Relaxed structures: P4mm BaTiO3(100) on P63/mmc MgMoN2(10-12)

4 cells of BaTiO3(100) on 2 of MgMoN2(10-12), with [011] along [1-210]; the film is strained by +3.5% and +1.9% in the plane and −1.5% along its normal. The learned potential PET-MAD placed the film on the substrate, for up to three pairs of terminations. DFT then relaxed up to 6 Å on each side of the interface, with the rest of the substrate held and the rest of the film rigid, and the same atoms of each slab alone.

The strained slab of P4mm BaTiO3(100) alone (20 Ba, 60 O and 20 Ti atoms), relaxed in r2SCAN+rVV10:
100
Lattice="5.8126 0 0 0 11.6483 0 0 0 30.72" pbc="T T F"
O 2.697 0.107 6.614
O 5.466 0.082 6.625
O 2.505 2.981 6.64
O 5.537 3.001 6.587
O 2.443 5.859 6.607
O 5.202 5.994 6.584
O 2.476 8.802 6.588
O 5.534 8.885 6.633
Ti 4.077 1.24 6.726
Ti 1.148 4.125 6.719
Ti 3.799 7.068 6.714
Ti 1.083 9.997 6.723
Ba 1.135 1.342 8.482
Ba 4.022 4.261 8.466
Ba 0.966 7.167 8.452
Ba 3.986 10.079 8.469
O 4.05 1.477 8.572
O 1.067 4.378 8.562
O 3.877 7.296 8.566
O 1.122 10.215 8.573
O 2.618 0.026 10.522
O 5.403 0.018 10.534
Ti 4.016 1.213 10.545
O 2.479 2.94 10.518
O 5.504 2.93 10.535
Ti 1.091 4.126 10.543
O 2.553 5.834 10.538
O 5.34 5.856 10.509
Ti 3.933 7.037 10.54
O 2.469 8.749 10.546
O 5.494 8.764 10.507
Ti 1.078 9.946 10.543
Ba 1.082 1.321 12.475
O 3.975 1.466 12.475
Ba 3.988 4.234 12.475
O 1.069 4.378 12.475
Ba 1.082 7.146 12.475
O 3.975 7.29 12.475
Ba 3.988 10.058 12.475
O 1.069 10.203 12.475
O 2.586 0.016 14.434
O 5.377 0.029 14.434
Ti 3.986 1.217 14.435
O 2.471 2.941 14.434
O 5.493 2.928 14.434
Ti 1.08 4.129 14.435
O 2.586 5.841 14.434
O 5.377 5.853 14.434
Ti 3.986 7.041 14.435
O 2.471 8.765 14.434
O 5.493 8.752 14.434
Ti 1.08 9.953 14.435
Ba 1.082 1.321 16.393
O 3.975 1.466 16.393
Ba 3.988 4.234 16.393
O 1.069 4.378 16.393
Ba 1.082 7.146 16.393
O 3.975 7.29 16.393
Ba 3.988 10.058 16.393
O 1.069 10.203 16.393
O 2.586 0.016 18.352
O 5.377 0.029 18.352
Ti 3.986 1.217 18.353
O 2.471 2.941 18.352
O 5.493 2.928 18.352
Ti 1.08 4.129 18.353
O 2.586 5.841 18.352
O 5.377 5.853 18.352
Ti 3.986 7.041 18.353
O 2.471 8.765 18.352
O 5.493 8.752 18.352
Ti 1.08 9.953 18.353
Ba 1.08 1.317 20.285
O 3.978 1.471 20.294
Ba 3.986 4.229 20.285
O 1.072 4.383 20.294
Ba 1.08 7.141 20.285
O 3.978 7.295 20.294
Ba 3.986 10.053 20.285
O 1.072 10.207 20.294
Ti 3.985 1.242 22.302
O 2.477 2.901 22.285
O 5.485 2.898 22.285
Ti 1.079 4.154 22.302
O 2.579 5.81 22.285
O 5.383 5.813 22.285
Ti 3.985 7.066 22.302
O 2.477 8.725 22.285
O 5.485 8.722 22.285
Ti 1.079 9.978 22.302
O 2.579 11.634 22.285
O 5.383 11.637 22.285
Ba 1.086 1.294 24.096
Ba 3.992 4.206 24.096
Ba 1.086 7.118 24.096
Ba 3.992 10.03 24.096
O 3.977 1.482 24.165
O 1.07 4.394 24.165
O 3.977 7.306 24.165
O 1.07 10.218 24.165

The interface (20 Ba, 40 Mg, 40 Mo, 80 N, 60 O and 20 Ti atoms), relaxed in r2SCAN+rVV10:
260
Lattice="5.8126 0 0 0 11.6483 0 0 0 56" pbc="T T F"
N 1.452 8.853 6.576
N 4.358 8.853 6.576
N 0 0.19 7.554
N 2.906 0.19 7.554
Mg 0 7.703 7.64
Mg 2.906 7.703 7.64
Mo 1.456 10.308 7.566
Mo 4.362 10.308 7.566
Mg 1.454 1.771 7.727
Mg 4.36 1.771 7.727
N 0.001 3.385 7.919
N 2.908 3.385 7.919
Mo 1.46 4.795 8.34
Mo 4.366 4.795 8.34
N 0 9.605 8.892
N 2.907 9.605 8.892
N 1.455 6.783 9.046
N 4.362 6.783 9.046
Mo 0.002 11.52 9.785
Mo 2.908 11.52 9.785
N 1.455 1.378 9.917
N 4.362 1.378 9.917
Mg 0.003 2.894 10.083
Mg 2.909 2.894 10.083
Mg 1.454 8.72 10.101
Mg 4.361 8.72 10.101
N 1.455 4.501 10.271
N 4.361 4.501 10.271
Mo 0.002 6.049 10.443
Mo 2.908 6.049 10.443
N 1.453 10.711 11.068
N 4.359 10.711 11.068
N 0.001 7.923 11.424
N 2.908 7.923 11.424
Mo 1.453 0.941 11.983
Mo 4.359 0.941 11.983
N 0 2.469 12.173
N 2.906 2.469 12.173
Mg 1.453 4.035 12.353
Mg 4.359 4.035 12.353
Mg 0 9.859 12.353
Mg 2.906 9.859 12.353
N 0 5.6 12.533
N 2.906 5.6 12.533
Mo 1.453 7.128 12.731
Mo 4.359 7.128 12.731
N 0 0.138 13.289
N 2.906 0.138 13.289
N 1.453 9.018 13.686
N 4.359 9.018 13.686
Mo 0 2.029 14.244
Mo 2.906 2.029 14.244
N 1.453 3.557 14.442
N 4.359 3.557 14.442
Mg 0 5.122 14.622
Mg 2.906 5.122 14.622
Mg 1.453 10.946 14.622
Mg 4.359 10.946 14.622
N 1.453 6.688 14.803
N 4.359 6.688 14.803
Mo 0 8.216 15.001
Mo 2.906 8.216 15.001
N 1.453 1.226 15.559
N 4.359 1.226 15.559
N 0 10.106 15.955
N 2.906 10.106 15.955
Mo 1.453 3.116 16.514
Mo 4.359 3.116 16.514
N 0 4.644 16.712
N 2.906 4.644 16.712
Mg 0 0.386 16.892
Mg 2.906 0.386 16.892
Mg 1.453 6.21 16.892
Mg 4.359 6.21 16.892
N 0 7.775 17.072
N 2.906 7.775 17.072
Mo 1.453 9.303 17.271
Mo 4.359 9.303 17.271
N 0 2.314 17.829
N 2.906 2.314 17.829
N 1.453 11.194 18.225
N 4.359 11.194 18.225
Mo 0 4.204 18.784
Mo 2.906 4.204 18.784
N 1.453 5.732 18.982
N 4.359 5.732 18.982
Mg 1.453 1.473 19.162
Mg 4.359 1.473 19.162
Mg 0 7.298 19.162
Mg 2.906 7.298 19.162
N 1.453 8.863 19.342
N 4.359 8.863 19.342
Mo 0 10.391 19.54
Mo 2.906 10.391 19.54
N 1.453 3.401 20.099
N 4.359 3.401 20.099
N 0 0.633 20.495
N 2.906 0.633 20.495
Mo 1.453 5.292 21.053
Mo 4.359 5.292 21.053
N 0 6.82 21.252
N 2.906 6.82 21.252
Mg 0 2.561 21.432
Mg 2.906 2.561 21.432
Mg 1.453 8.385 21.432
Mg 4.359 8.385 21.432
N 0 9.951 21.612
N 2.906 9.951 21.612
Mo 1.453 11.479 21.81
Mo 4.359 11.479 21.81
N 0 4.489 22.369
N 2.906 4.489 22.369
N 1.453 1.721 22.765
N 4.359 1.721 22.765
Mo 0 6.38 23.323
Mo 2.906 6.38 23.323
N 1.453 7.908 23.521
N 4.359 7.908 23.521
Mg 1.453 3.649 23.702
Mg 4.359 3.649 23.702
Mg 0 9.473 23.702
Mg 2.906 9.473 23.702
N 1.453 11.039 23.878
N 4.359 11.038 23.875
Mo 2.908 0.912 24.071
Mo 5.811 0.912 24.071
N 1.453 5.588 24.636
N 4.359 5.588 24.633
N 2.909 2.789 25.003
N 5.81 2.789 25.003
Mo 1.453 7.471 25.614
Mo 4.359 7.468 25.618
N 2.908 9.015 25.802
N 5.811 9.015 25.802
Mg 2.924 4.794 25.971
Mg 5.795 4.794 25.971
Mg 1.453 10.614 26.003
Mg 4.359 10.61 25.996
N 2.912 0.482 26.153
N 5.807 0.482 26.153
Mo 1.453 1.979 26.296
Mo 4.359 1.994 26.312
N 2.91 6.716 26.979
N 5.809 6.716 26.979
N 1.453 3.911 27.164
N 4.359 3.9 27.2
Mo 0.004 8.692 27.768
Mo 2.903 8.692 27.768
N 1.453 10.11 28.157
N 4.359 10.112 28.156
Mg 1.453 5.865 28.331
Mg 2.927 0.093 28.37
Mg 5.792 0.093 28.371
N 1.453 1.639 28.477
N 4.359 1.731 28.502
Mo 0.051 3.217 28.485
Mo 2.855 3.217 28.485
Mg 4.36 5.914 28.582
N 0.028 4.707 29.46
N 2.879 4.707 29.46
O 4.362 0.175 31.791
Ba 1.454 5.763 31.834
O 1.455 8.926 31.834
Ba 1.455 0.032 31.914
O 1.453 2.976 31.856
Ba 4.362 2.967 31.874
O 4.361 6.087 31.861
Ba 4.361 8.768 31.868
O 0.042 1.591 33.745
O 2.868 1.592 33.744
Ti 1.455 2.841 33.701
O 2.958 4.517 33.701
O 5.763 4.518 33.701
Ti 4.361 5.794 33.686
O 0.047 7.445 33.738
O 2.863 7.445 33.738
Ti 1.455 8.672 33.682
O 2.961 10.361 33.712
O 5.762 10.361 33.712
Ti 4.362 11.613 33.685
Ba 1.457 0.022 35.715
O 4.359 0.164 35.712
Ba 4.363 2.947 35.707
O 1.453 3.089 35.718
Ba 1.456 5.855 35.698
O 4.359 5.996 35.713
Ba 4.363 8.774 35.707
O 1.453 8.92 35.717
O 0.06 1.635 37.646
O 2.851 1.647 37.646
Ti 1.46 2.835 37.647
O 2.966 4.547 37.646
O 5.757 4.559 37.646
Ti 4.366 5.747 37.647
O 0.06 7.459 37.646
O 2.851 7.471 37.646
Ti 1.46 8.659 37.647
O 2.966 10.371 37.646
O 5.757 10.383 37.646
Ti 4.366 11.571 37.647
Ba 1.462 0.028 39.605
O 4.355 0.173 39.605
Ba 4.368 2.94 39.605
O 1.449 3.085 39.605
Ba 1.462 5.852 39.605
O 4.355 5.997 39.605
Ba 4.368 8.764 39.605
O 1.449 8.909 39.605
O 0.06 1.635 41.564
O 2.851 1.647 41.564
Ti 1.46 2.835 41.565
O 2.966 4.547 41.564
O 5.757 4.559 41.564
Ti 4.366 5.747 41.565
O 0.06 7.459 41.564
O 2.851 7.471 41.564
Ti 1.46 8.659 41.565
O 2.966 10.371 41.564
O 5.757 10.383 41.564
Ti 4.366 11.571 41.565
Ba 1.462 0.028 43.523
O 4.355 0.173 43.523
Ba 4.368 2.94 43.523
O 1.449 3.085 43.523
Ba 1.462 5.852 43.523
O 4.355 5.997 43.523
Ba 4.368 8.764 43.523
O 1.449 8.909 43.523
O 0.065 1.641 45.471
O 2.846 1.641 45.471
Ti 1.455 2.829 45.456
O 2.972 4.553 45.471
O 5.752 4.553 45.471
Ti 4.362 5.742 45.456
O 0.065 7.465 45.471
O 2.846 7.465 45.471
Ti 1.455 8.654 45.456
O 2.972 10.377 45.471
O 5.752 10.377 45.471
Ti 4.362 11.566 45.456
O 4.362 0.176 47.424
O 1.456 3.088 47.424
O 4.362 6 47.424
O 1.456 8.912 47.424
Ba 1.456 0.041 47.529
Ba 4.363 2.953 47.529
Ba 1.456 5.865 47.529
Ba 4.363 8.777 47.529
Ti 1.457 2.85 49.277
Ti 4.364 5.762 49.277
Ti 1.457 8.674 49.277
Ti 4.364 11.586 49.277
O 0.078 1.705 49.389
O 2.838 1.704 49.39
O 2.985 4.617 49.389
O 5.744 4.616 49.39
O 0.078 7.529 49.389
O 2.838 7.528 49.39
O 2.985 10.441 49.389
O 5.744 10.44 49.39

The strained slab of P4mm BaTiO3(100) alone (20 Ba, 60 O and 20 Ti atoms), relaxed in r2SCAN+rVV10:
100
Lattice="5.8126 0 0 0 11.6483 0 0 0 30.72" pbc="T T F"
O 4.363 0.198 6.579
O 1.454 3.112 6.579
O 4.361 6.023 6.579
O 1.454 8.935 6.579
Ba 1.455 0.02 6.651
Ba 4.365 2.933 6.651
Ba 1.458 5.846 6.651
Ba 4.363 8.757 6.651
Ti 1.457 2.875 8.444
Ti 4.363 5.787 8.445
Ti 1.456 8.699 8.445
Ti 4.362 11.612 8.445
O 0.052 1.624 8.463
O 2.861 1.624 8.462
O 2.958 4.535 8.463
O 5.767 4.537 8.463
O 0.051 7.448 8.463
O 2.86 7.448 8.463
O 2.957 10.36 8.463
O 5.767 10.361 8.464
O 4.359 0.189 10.449
O 1.454 3.101 10.449
O 4.359 6.013 10.449
O 1.453 8.925 10.449
Ba 1.458 0.044 10.469
Ba 4.365 2.955 10.468
Ba 1.458 5.867 10.469
Ba 4.364 8.78 10.469
O 0.061 1.649 12.395
O 2.852 1.662 12.394
Ti 1.46 2.85 12.396
O 2.967 4.561 12.395
O 5.758 4.574 12.394
Ti 4.367 5.762 12.396
O 0.061 7.473 12.395
O 2.852 7.486 12.394
Ti 1.46 8.674 12.396
O 2.967 10.385 12.395
O 5.758 10.398 12.394
Ti 4.367 11.586 12.396
Ba 1.462 0.042 14.353
O 4.356 0.187 14.354
Ba 4.369 2.954 14.353
O 1.45 3.099 14.354
Ba 1.462 5.866 14.353
O 4.356 6.011 14.354
Ba 4.369 8.778 14.353
O 1.45 8.923 14.354
O 0.061 1.649 16.313
O 2.852 1.662 16.312
Ti 1.46 2.85 16.314
O 2.967 4.561 16.313
O 5.758 4.574 16.312
Ti 4.367 5.762 16.314
O 0.061 7.473 16.313
O 2.852 7.486 16.312
Ti 1.46 8.674 16.314
O 2.967 10.385 16.313
O 5.758 10.398 16.312
Ti 4.367 11.586 16.314
Ba 1.462 0.042 18.271
O 4.356 0.187 18.272
Ba 4.369 2.954 18.271
O 1.45 3.099 18.272
Ba 1.462 5.866 18.271
O 4.356 6.011 18.272
Ba 4.369 8.778 18.271
O 1.45 8.923 18.272
O 0.066 1.655 20.22
O 2.847 1.656 20.22
Ti 1.456 2.844 20.204
O 2.972 4.567 20.22
O 5.753 4.568 20.22
Ti 4.362 5.756 20.204
O 0.066 7.479 20.22
O 2.847 7.48 20.22
Ti 1.456 8.668 20.204
O 2.972 10.391 20.22
O 5.753 10.392 20.22
Ti 4.362 11.58 20.204
O 4.363 0.19 22.173
O 1.457 3.103 22.173
O 4.363 6.014 22.173
O 1.457 8.927 22.173
Ba 1.457 0.056 22.277
Ba 4.364 2.968 22.277
Ba 1.457 5.88 22.277
Ba 4.364 8.792 22.277
Ti 1.458 2.864 24.026
Ti 4.364 5.776 24.026
Ti 1.458 8.688 24.026
Ti 4.364 11.6 24.026
O 0.079 1.72 24.138
O 2.838 1.719 24.139
O 2.985 4.632 24.138
O 5.745 4.631 24.139
O 0.079 7.544 24.138
O 2.838 7.543 24.139
O 2.985 10.456 24.138
O 5.745 10.455 24.139
